Relaxed structures from a DFT study of Sb on Zn's site in Zn2SnO4 (P4122)

They can include metastable forms and reference structures, such as a clean host or a free molecule. Learned potentials proposed many of the starting structures, and made any amorphous part.

A periodic cell (O64SbSn16Zn31, charge +3), relaxed in r2SCAN:
112
Lattice="6.133 6.133 -8.6148 6.133 -6.133 -8.6148 -6.133 6.133 -8.6148" pbc="T T T"
O 6.039 4.608 -23.651
Zn 4.665 6.105 -23.599
O 4.553 3.214 -21.623
O 4.565 6.087 -21.577
O 7.712 3.204 -21.452
Sn 3.069 4.704 -21.536
Zn 6.134 4.752 -21.528
Zn 4.571 7.686 -20.417
O 2.949 4.55 -19.457
Sn 7.556 3.077 -19.387
O 6.198 4.575 -19.442
O 2.895 1.564 -19.286
O 6.189 1.567 -19.306
O 9.066 1.581 -19.268
O 2.917 7.715 -19.294
Zn 4.608 4.613 -18.297
O 1.46 2.853 -17.305
O 7.73 2.945 -17.307
O 1.561 6.19 -17.293
O 1.577 9.068 -17.314
O 4.561 0.019 -17.184
O 1.473 0.132 -17.232
O 10.789 0.131 -17.231
Sb -0.003 1.442 -17.223
Sn 3.151 1.424 -17.245
Zn 6.132 1.351 -17.231
Sn 9.113 1.425 -17.217
O 4.534 2.945 -17.155
O 4.563 6.196 -17.165
Sn 3.068 7.566 -17.225
Zn 1.55 4.68 -16.08
Zn 1.548 10.603 -16.076
O -0.042 1.564 -15.236
O 3.2 1.58 -15.195
O 6.074 1.567 -15.158
O 9.367 1.563 -15.176
O 3.204 7.714 -15.156
Zn 4.768 -0.01 -15.062
Sn 4.706 3.078 -15.073
Zn 4.753 6.145 -15.077
Zn -1.385 6.16 -15.073
O -0.056 7.709 -15.136
Sn -1.435 9.2 -15.079
O 3.203 -1.574 -14.995
O 6.072 -1.568 -15.013
O 9.342 -1.556 -15
Sn -1.486 3.096 -15.022
O -0.087 4.545 -15.025
O 3.195 4.548 -14.996
O 6.066 4.575 -15.02
Zn 7.654 1.56 -13.973
Zn 1.56 7.692 -14.005
Zn 1.664 1.56 -13.934
O 4.562 -2.926 -12.999
O 4.562 -0.057 -12.977
O -1.589 3.191 -12.994
O 4.552 3.203 -13.009
O -1.574 6.07 -12.984
O 4.572 6.071 -12.966
O 7.718 -2.943 -12.859
Sn 3.065 -1.434 -12.923
Zn 6.13 -1.361 -12.935
O 1.56 -0.062 -12.88
O 7.704 -0.062 -12.864
Sn 3.067 4.698 -12.926
Zn 0.001 4.772 -12.914
Zn 6.129 4.75 -12.933
O 1.57 6.076 -12.872
O 1.568 3.208 -12.848
O 7.71 3.213 -12.84
Zn -1.525 7.694 -11.876
Zn 4.472 7.693 -11.911
Zn 4.571 1.557 -11.842
O 2.935 -1.585 -10.853
O 2.927 4.56 -10.853
Sn 7.624 -3.028 -10.835
O 6.217 -1.588 -10.824
Zn 1.377 0.012 -10.769
Zn 7.516 0.026 -10.774
Sn 1.427 3.062 -10.769
Sn 7.566 3.066 -10.769
O -3.211 4.576 -10.845
O 0.059 4.565 -10.836
O 6.225 4.607 -10.811
Zn 1.362 6.123 -10.786
O 0.058 1.566 -10.712
O 2.927 1.581 -10.691
O 6.187 1.576 -10.711
O 6.177 -4.566 -10.604
Zn 4.58 -1.451 -9.769
Zn 4.581 4.467 -9.772
Zn -1.543 4.524 -9.701
O 1.568 0.062 -8.68
O 1.579 2.921 -8.704
O 1.57 6.153 -8.664
O 4.669 -3.279 -8.551
O 4.568 0.058 -8.554
Zn -0.001 1.373 -8.616
Sn 3.062 1.433 -8.623
Zn 6.132 1.383 -8.616
O -1.581 2.92 -8.529
O 4.554 2.934 -8.534
Zn 1.524 -1.522 -7.548
Zn 1.54 4.525 -7.532
O 3.214 1.582 -6.554
O -0.062 1.566 -6.521
Sn -1.429 3.064 -6.464
O 3.186 -1.588 -6.388
Zn 1.559 1.551 -5.433
Sn 3.058 -1.428 -4.307
O 1.564 -0.045 -4.27
Zn 1.467 -0.029 -2.248

A periodic cell (O64SbSn16Zn31, charge +1), relaxed in r2SCAN:
112
Lattice="6.133 6.133 -8.6148 6.133 -6.133 -8.6148 -6.133 6.133 -8.6148" pbc="T T T"
O 6.06 4.61 -23.663
Zn 4.657 6.128 -23.603
O 4.57 3.224 -21.636
O 4.563 6.081 -21.563
O 7.715 3.213 -21.464
Sn 3.074 4.707 -21.537
Zn 6.14 4.766 -21.54
O 2.955 4.566 -19.47
Sn 7.565 3.078 -19.398
O 6.199 4.58 -19.447
O 2.954 1.57 -19.319
O 6.195 1.574 -19.338
O 9.064 1.588 -19.286
O 2.926 7.724 -19.298
Zn 4.601 4.596 -18.302
O 7.665 0.045 -17.286
Sn 3.165 1.448 -17.256
O 7.679 2.945 -17.319
O 1.657 2.951 -17.338
O 1.572 6.201 -17.289
O 1.579 9.054 -17.312
O 4.608 0.046 -17.177
O 10.588 0.006 -17.182
Sb 0.005 1.323 -17.232
Zn 6.137 1.388 -17.231
Sn 9.108 1.447 -17.208
O 4.571 6.2 -17.174
Zn 0.003 7.51 -17.231
Sn 3.075 7.573 -17.23
O 4.596 2.944 -17.144
Zn 1.568 4.617 -16.134
Zn 1.589 10.635 -16.109
O 3.207 1.587 -15.177
O 3.211 7.717 -15.161
Zn 4.772 0.003 -15.066
O 6.076 1.574 -15.125
O 9.318 1.57 -15.145
Sn 4.707 3.078 -15.065
Zn 4.758 6.143 -15.079
Zn -1.369 6.153 -15.082
O -0.052 7.716 -15.135
Sn -1.428 9.215 -15.087
O 3.224 -1.569 -14.987
O 6.081 -1.563 -15.011
O 9.335 -1.562 -14.991
O -0.097 1.568 -15.027
Sn -1.484 3.091 -15.04
O -0.072 4.556 -15.035
O 3.208 4.56 -14.994
O 6.075 4.579 -15.015
Zn 1.604 1.57 -13.951
Zn 7.658 1.57 -13.957
Zn 1.565 7.697 -14.008
O 4.565 -2.915 -13.01
O 4.571 -0.05 -12.971
O -1.593 3.214 -12.991
O 4.556 3.212 -12.999
O -1.562 6.075 -12.995
O 4.562 6.074 -12.979
O 7.733 -2.918 -12.856
Sn 3.076 -1.431 -12.92
Zn 6.134 -1.366 -12.921
O 1.576 -0.06 -12.869
O 7.702 -0.057 -12.855
Sn 3.063 4.702 -12.928
Zn 0.004 4.766 -12.925
Zn 6.13 4.767 -12.921
O 1.567 6.082 -12.878
O 1.574 3.218 -12.838
O 7.701 3.224 -12.826
Zn -1.522 7.702 -11.892
Zn 4.534 7.703 -11.897
Zn -1.557 1.568 -11.824
Zn 4.575 1.564 -11.84
O 2.932 -1.573 -10.854
O -3.196 4.57 -10.86
O 2.916 4.566 -10.861
Sn 7.623 -3.043 -10.807
O 6.212 -1.577 -10.812
Zn 1.384 0.011 -10.77
Zn 7.51 0.02 -10.767
Sn 1.432 3.073 -10.769
Sn 7.566 3.081 -10.76
O 0.057 4.57 -10.836
O 6.212 4.608 -10.801
Zn 1.366 6.136 -10.783
O 0.062 1.571 -10.712
O 2.929 1.586 -10.685
O 6.192 1.582 -10.712
Zn 4.571 -1.519 -9.713
Zn 4.551 4.503 -9.74
Zn -1.545 4.564 -9.696
O 1.57 0.068 -8.674
O 1.582 2.932 -8.701
O -4.447 6.137 -8.67
O 4.568 0.066 -8.559
Zn 0.004 1.382 -8.615
Sn 3.068 1.44 -8.615
O 4.483 -3.183 -8.511
O -1.573 2.933 -8.533
O 4.563 2.922 -8.536
Zn 1.541 -1.536 -7.546
Zn 1.549 4.562 -7.536
O -0.053 1.57 -6.519
O 3.214 1.591 -6.548
Sn -1.425 3.07 -6.465
O 3.185 -1.567 -6.379
Zn 1.565 1.569 -5.407
Sn 3.066 -1.427 -4.315
O 1.577 -0.052 -4.284
Zn 1.482 -0.008 -2.244
O 0.102 1.567 -2.202

A periodic cell (O64SbSn16Zn31, charge +2, atomic moments summing to 0.8 μB), relaxed in r2SCAN:
112
Lattice="6.133 6.133 -8.6148 6.133 -6.133 -8.6148 -6.133 6.133 -8.6148" pbc="T T T"
O 6.041 4.606 -23.655
Zn 4.66 6.108 -23.6
O 4.553 3.217 -21.629
O 4.563 6.086 -21.576
O 7.707 3.206 -21.457
Zn 6.132 4.754 -21.533
Zn 4.568 7.688 -20.423
O 2.944 4.553 -19.462
Sn 7.552 3.073 -19.391
O 6.192 4.574 -19.446
O 2.907 1.562 -19.3
O 6.183 1.566 -19.315
O 9.058 1.578 -19.276
O 2.914 7.714 -19.296
Zn 4.599 4.606 -18.3
Sn 3.159 1.425 -17.252
O 1.493 2.863 -17.314
O 7.711 2.945 -17.311
O 1.56 6.188 -17.294
O 1.572 9.062 -17.315
O 4.575 0.019 -17.181
O 1.514 0.103 -17.247
O 10.748 0.105 -17.222
Zn 6.13 1.359 -17.231
Sn 9.1 1.426 -17.217
O 4.547 2.944 -17.155
O 4.56 6.195 -17.169
Sn 3.064 7.565 -17.227
Zn 7.651 4.605 -16.165
Zn 1.55 4.649 -16.105
Zn 1.552 10.618 -16.095
O -0.056 1.565 -15.205
O 3.198 1.576 -15.191
O 9.354 1.562 -15.169
O 3.199 7.713 -15.159
Zn 4.766 -0.008 -15.063
O 6.075 1.566 -15.15
Sn 4.704 3.071 -15.075
Zn 4.747 6.142 -15.079
Zn -1.385 6.157 -15.075
O -0.058 7.709 -15.138
Sn -1.436 9.201 -15.083
O 3.201 -1.574 -14.996
O 6.07 -1.57 -15.012
O 9.336 -1.559 -15.003
Sn -1.495 3.102 -15.013
O -0.085 4.549 -15.029
O 3.193 4.545 -14.998
O 6.061 4.575 -15.018
Zn 7.659 1.563 -13.972
Zn 1.557 7.693 -14.006
Zn 1.64 1.556 -13.944
O 4.558 -2.927 -13.004
O 4.56 -0.057 -12.976
O -1.593 3.197 -12.984
O 4.548 3.203 -13.009
O -1.575 6.072 -12.988
O 4.564 6.068 -12.973
O 7.717 -2.935 -12.866
Sn 3.064 -1.435 -12.922
Zn 6.128 -1.363 -12.931
Sn 9.2 -1.427 -12.925
O 1.56 -0.064 -12.877
O 7.699 -0.06 -12.862
Sn 3.058 4.697 -12.927
Zn -0.002 4.77 -12.919
Zn 6.123 4.751 -12.93
O 1.564 6.077 -12.876
O 1.564 3.205 -12.848
O 7.703 3.215 -12.837
Zn -1.529 7.697 -11.882
Zn 4.483 7.691 -11.907
Zn 4.567 1.557 -11.843
O 2.931 -1.586 -10.851
O -3.213 4.572 -10.85
O 2.921 4.559 -10.855
Sn 7.619 -3.036 -10.836
O 6.208 -1.588 -10.821
Zn 1.373 0.007 -10.771
Zn 7.506 0.021 -10.774
Sn 1.424 3.062 -10.77
Sn 7.559 3.065 -10.768
O 0.053 4.563 -10.838
O 6.215 4.605 -10.81
Zn 1.357 6.126 -10.789
O 0.055 1.564 -10.712
O 2.923 1.578 -10.692
O 6.181 1.574 -10.711
O 6.179 -4.572 -10.648
Zn 4.569 4.482 -9.757
Zn 4.573 -1.482 -9.744
Zn -1.55 4.531 -9.702
O 1.562 0.062 -8.681
O 1.574 2.92 -8.705
O 1.55 6.152 -8.671
Sb 6.133 -4.714 -8.619
O 4.563 0.056 -8.554
Zn -0.005 1.374 -8.616
Sn 3.058 1.432 -8.623
Zn 6.129 1.377 -8.616
O 4.635 -3.271 -8.537
O -1.584 2.92 -8.532
O 4.552 2.928 -8.535
Zn 1.537 4.532 -7.537
O 3.208 1.583 -6.555
O -0.065 1.565 -6.522
Sn -1.434 3.063 -6.467
O 3.176 -1.579 -6.391
Zn 1.555 1.555 -5.427
Sn 3.058 -1.429 -4.314
O 1.561 -0.049 -4.276
Zn 1.466 -0.027 -2.251

A periodic cell (O64SbSn16Zn31, charge +3), relaxed in r2SCAN:
112
Lattice="6.133 6.133 -8.6148 6.133 -6.133 -8.6148 -6.133 6.133 -8.6148" pbc="T T T"
Zn 4.652 6.067 -23.715
O 6.075 4.588 -23.619
O 4.55 3.208 -21.624
O 4.589 6.074 -21.608
O 7.704 3.234 -21.451
Zn 6.067 4.652 -21.513
Zn 4.546 7.688 -20.454
O 2.929 4.56 -19.464
Sn 7.562 3.06 -19.369
O 6.198 4.573 -19.446
O 2.923 1.582 -19.343
O 6.187 1.566 -19.32
O 9.063 1.583 -19.305
O 2.928 7.717 -19.301
Zn 4.56 4.587 -18.309
O 7.701 0.05 -17.286
Sn 3.066 1.422 -17.323
O 1.57 2.901 -17.311
O 7.718 2.928 -17.302
O 1.57 6.195 -17.291
O 1.583 9.057 -17.313
O 1.553 0.079 -17.241
O 10.708 0.062 -17.167
Zn 6.136 1.363 -17.226
Sn 9.194 1.426 -17.237
O 4.57 6.185 -17.168
Zn 0.008 7.505 -17.231
Sn 3.07 7.565 -17.234
O 4.55 0.062 -17.142
O 4.517 2.907 -17.108
Zn 1.551 4.596 -16.19
Zn 1.556 10.674 -16.159
O 9.371 1.57 -15.158
O 3.22 7.709 -15.158
Zn 4.815 -0.045 -15.08
O -0.011 1.562 -15.055
O 3.095 1.571 -15.118
O 6.036 1.568 -15.121
Sn -1.511 3.127 -15.087
Sn 4.757 3.127 -15.076
Zn -1.366 6.151 -15.073
Zn 4.779 6.167 -15.08
O -0.045 7.7 -15.127
Sn -1.424 9.195 -15.08
O 3.209 -1.572 -14.975
O 6.088 -1.575 -15.008
O 9.34 -1.583 -14.99
O -0.043 4.52 -15.004
O 3.178 4.505 -14.977
O 6.094 4.607 -15.007
Sb 1.556 1.552 -13.996
Zn 7.685 1.574 -13.982
Zn 1.57 7.689 -14.018
O 4.59 -2.95 -13.009
O 4.515 -0.042 -12.991
O -1.568 3.21 -13.021
O 4.5 3.18 -13.022
O -1.576 6.094 -12.985
O 4.607 6.097 -12.987
Sn 3.127 -1.514 -12.91
Zn 6.146 -1.363 -12.922
Sn 9.192 -1.422 -12.918
O 1.56 -0.017 -12.941
O 7.699 -0.043 -12.873
O 1.57 3.102 -12.879
Sn -3.073 4.72 -12.91
Zn -0.047 4.823 -12.915
Sn 3.126 4.762 -12.923
Zn 6.167 4.781 -12.915
O 1.568 6.042 -12.878
O 7.713 -2.907 -12.845
O 7.71 3.221 -12.84
Zn -1.553 7.705 -11.862
Zn 4.591 1.557 -11.81
O 2.903 -1.545 -10.863
O 2.907 4.519 -10.89
O 0.065 4.553 -10.854
Sn 7.563 -3.05 -10.788
O 6.184 -1.558 -10.832
Zn 7.514 0.012 -10.769
O 0.085 1.55 -10.76
Sn 7.566 3.068 -10.765
O -3.209 4.57 -10.844
O 6.187 4.571 -10.83
Zn 1.369 6.138 -10.769
O 6.207 -4.566 -10.743
Zn 1.372 -0.031 -10.653
O 2.9 1.571 -10.687
O 6.193 1.569 -10.709
Sn 1.422 3.069 -10.671
Zn 4.588 -1.547 -9.691
Zn -1.568 4.566 -9.695
Zn 4.587 4.557 -9.692
Zn 6.108 -4.768 -8.729
O 1.581 2.92 -8.653
O 4.572 0.047 -8.55
O 1.569 0.069 -8.639
Zn -0.004 1.367 -8.599
Sn 3.081 1.427 -8.595
O 4.592 -3.233 -8.519
O -1.562 2.924 -8.541
O 4.558 2.927 -8.535
Zn 1.564 -1.545 -7.533
Zn 1.566 4.574 -7.516
O -0.04 1.574 -6.519
O 3.225 1.581 -6.538
Sn -1.413 3.059 -6.473
O 3.187 -1.542 -6.372
Zn 1.573 1.577 -5.386
O 1.576 -0.039 -4.253
Zn -1.543 1.563 -3.229
Zn 1.375 -0.005 -2.176

A periodic cell (O64SbSn16Zn31, charge +1), relaxed in r2SCAN:
112
Lattice="6.133 6.133 -8.6148 6.133 -6.133 -8.6148 -6.133 6.133 -8.6148" pbc="T T T"
Zn 4.662 6.09 -23.709
O 6.068 4.574 -23.63
O 4.554 3.203 -21.624
O 4.568 6.07 -21.588
Zn 6.089 4.676 -21.514
O 7.712 3.188 -21.443
Zn 4.564 7.693 -20.452
O 2.923 4.558 -19.464
Sn 7.56 3.065 -19.375
O 6.19 4.566 -19.431
O 2.932 1.577 -19.34
O 6.19 1.567 -19.33
O 9.057 1.578 -19.304
O 2.926 7.713 -19.297
Zn 4.567 4.586 -18.31
O 1.583 0.077 -17.261
O 7.702 0.052 -17.287
Sn 3.111 1.434 -17.303
O 1.594 2.912 -17.309
O 7.708 2.929 -17.312
O 1.568 6.191 -17.281
O 1.578 9.061 -17.312
O 4.589 0.046 -17.2
O 10.691 0.056 -17.185
Zn 6.145 1.369 -17.229
Sn 9.194 1.432 -17.239
O 4.578 2.941 -17.164
O 4.565 6.195 -17.173
Zn 0.004 7.505 -17.23
Sn 3.064 7.569 -17.228
Zn 1.558 4.58 -16.158
Zn 1.557 10.697 -16.153
O -0.173 1.536 -15.171
O 3.335 1.53 -15.236
O 9.309 1.579 -15.171
O 3.213 7.709 -15.159
Zn 4.804 -0.017 -15.091
O 6.097 1.574 -15.135
Sn -1.511 3.094 -15.099
Sn 4.745 3.091 -15.095
Zn -1.362 6.137 -15.076
Zn 4.755 6.154 -15.078
O -0.053 7.697 -15.131
Sn -1.43 9.193 -15.079
O 3.203 -1.585 -14.974
O 6.08 -1.567 -15.014
O 9.337 -1.58 -14.987
O -0.066 4.529 -15.021
O 3.198 4.526 -14.979
O 6.085 4.601 -15.018
Sb 1.558 1.56 -14.012
Zn 7.69 1.565 -13.986
Zn 1.565 7.69 -14.008
O 4.58 -2.946 -13.006
O 4.533 -0.063 -12.972
O -1.59 3.203 -13.023
O 4.532 3.195 -13.021
O -1.565 6.074 -12.983
O 4.588 6.088 -12.979
Sn 3.093 -1.501 -12.901
Zn 6.137 -1.364 -12.921
Sn 9.193 -1.435 -12.917
O 7.699 -0.054 -12.864
Sn -3.07 4.707 -12.915
Sn 3.092 4.73 -12.907
Zn -0.012 4.79 -12.909
Zn 6.146 4.766 -12.919
O 1.576 6.082 -12.872
O 7.71 -2.922 -12.835
O 1.54 -0.139 -12.822
O 7.705 3.217 -12.835
O 1.541 3.289 -12.762
Zn -1.542 7.69 -11.861
Zn 4.58 1.561 -11.834
Sn 7.565 -3.064 -10.768
O 2.924 -1.58 -10.843
O 6.191 -1.563 -10.825
Zn 7.511 0.005 -10.764
Sn 7.564 3.065 -10.766
O -3.212 4.56 -10.849
O 0.055 4.584 -10.81
O 2.939 4.572 -10.84
O 6.194 4.57 -10.825
Zn 1.374 6.147 -10.774
O 6.198 -4.569 -10.718
Zn 1.368 -0.012 -10.711
O 0.074 1.581 -10.728
O 2.916 1.591 -10.682
O 6.191 1.566 -10.711
Sn 1.435 3.102 -10.695
Zn 4.577 -1.554 -9.695
Zn -1.566 4.561 -9.698
Zn 4.585 4.567 -9.69
Zn 6.115 -4.766 -8.669
O 1.569 0.067 -8.662
O 1.58 2.928 -8.66
O 4.569 0.054 -8.557
Zn -0.004 1.372 -8.61
Sn 3.075 1.434 -8.609
O 4.545 -3.204 -8.544
O -1.573 2.922 -8.533
O 4.56 2.925 -8.53
Zn 1.555 -1.551 -7.546
Zn 1.563 4.584 -7.524
O -0.051 1.572 -6.519
O 3.215 1.576 -6.544
Sn -1.426 3.065 -6.468
O 3.183 -1.547 -6.377
Zn 1.565 1.565 -5.387
O 1.571 -0.049 -4.251
Zn -1.555 1.559 -3.219
Zn 1.379 -0.004 -2.156

A periodic cell (O64SbSn16Zn31, charge +2, atomic moments summing to 0.8 μB), relaxed in r2SCAN:
112
Lattice="6.133 6.133 -8.6148 6.133 -6.133 -8.6148 -6.133 6.133 -8.6148" pbc="T T T"
Zn 4.668 6.084 -23.707
O 6.072 4.58 -23.625
O 4.556 3.206 -21.624
O 4.577 6.072 -21.596
Zn 6.082 4.669 -21.515
O 7.706 3.211 -21.446
Zn 4.557 7.691 -20.453
O 2.926 4.56 -19.465
Sn 7.563 3.063 -19.372
O 6.195 4.57 -19.44
O 2.928 1.578 -19.34
O 6.189 1.567 -19.323
O 9.062 1.581 -19.302
O 2.927 7.714 -19.3
Zn 4.564 4.583 -18.309
O 1.569 0.075 -17.252
O 7.703 0.053 -17.285
Sn 3.086 1.429 -17.308
O 1.583 2.909 -17.312
O 7.714 2.927 -17.308
O 1.57 6.195 -17.288
O 1.58 9.057 -17.315
O 4.567 0.054 -17.166
O 10.704 0.062 -17.172
Zn 6.139 1.367 -17.226
Sn 9.197 1.431 -17.236
O 4.567 6.188 -17.172
Zn 0.004 7.506 -17.231
Sn 3.069 7.569 -17.232
O 4.547 2.922 -17.135
Zn 1.554 4.591 -16.175
Zn 1.556 10.682 -16.157
O 3.206 1.548 -15.173
O 9.344 1.573 -15.162
O 3.216 7.708 -15.159
Zn 4.802 -0.031 -15.081
O -0.076 1.546 -15.108
O 6.061 1.568 -15.126
Sn -1.502 3.105 -15.09
Sn 4.743 3.104 -15.086
Zn -1.365 6.144 -15.075
Zn 4.766 6.159 -15.081
O -0.05 7.699 -15.129
Sn -1.428 9.196 -15.08
O 3.205 -1.579 -14.975
O 6.083 -1.57 -15.012
O 9.34 -1.576 -14.99
O -0.054 4.528 -15.013
O 3.187 4.517 -14.979
O 6.087 4.6 -15.015
Sb 1.56 1.564 -13.994
Zn 7.686 1.569 -13.987
Zn 1.567 7.69 -14.012
O 4.58 -2.947 -13.008
O 4.522 -0.053 -12.979
O -1.578 3.206 -13.022
O 4.513 3.189 -13.023
O -1.57 6.083 -12.983
O 4.594 6.091 -12.983
Sn 3.104 -1.506 -12.906
Zn 6.139 -1.365 -12.922
Sn 9.195 -1.43 -12.919
O 1.547 -0.075 -12.885
O 7.698 -0.05 -12.871
Sn -3.071 4.71 -12.914
Sn 3.103 4.743 -12.914
Zn -0.028 4.804 -12.911
Zn 6.152 4.77 -12.918
O 1.571 6.063 -12.874
O 7.711 -2.914 -12.841
O 1.55 3.203 -12.822
O 7.706 3.218 -12.839
Zn -1.547 7.697 -11.861
Zn 4.584 1.561 -11.822
O 2.915 -1.56 -10.853
O 2.922 4.548 -10.863
Sn 7.565 -3.057 -10.78
O 6.186 -1.561 -10.829
Zn 7.511 0.009 -10.768
Sn 7.565 3.067 -10.767
O -3.209 4.566 -10.848
O 0.06 4.571 -10.832
O 6.189 4.57 -10.828
Zn 1.374 6.142 -10.77
O 6.202 -4.568 -10.729
Zn 1.372 -0.023 -10.687
O 0.08 1.564 -10.744
O 2.908 1.58 -10.684
O 6.191 1.568 -10.711
Sn 1.428 3.085 -10.689
Zn 4.582 -1.553 -9.692
Zn -1.566 4.565 -9.696
Zn 4.584 4.565 -9.691
Zn 6.117 -4.765 -8.694
O 1.57 0.066 -8.652
O 1.58 2.924 -8.661
O 4.569 0.051 -8.555
Zn -0.004 1.37 -8.607
Sn 3.078 1.433 -8.602
O 4.575 -3.22 -8.528
O -1.565 2.924 -8.537
O 4.559 2.928 -8.533
Zn 1.561 -1.55 -7.539
Zn 1.564 4.578 -7.522
O -0.047 1.572 -6.52
O 3.22 1.579 -6.541
Sn -1.421 3.062 -6.471
O 3.19 -1.549 -6.377
Zn 1.568 1.569 -5.387
O 1.572 -0.047 -4.253
Zn -1.55 1.561 -3.225
Zn 1.377 -0.006 -2.165
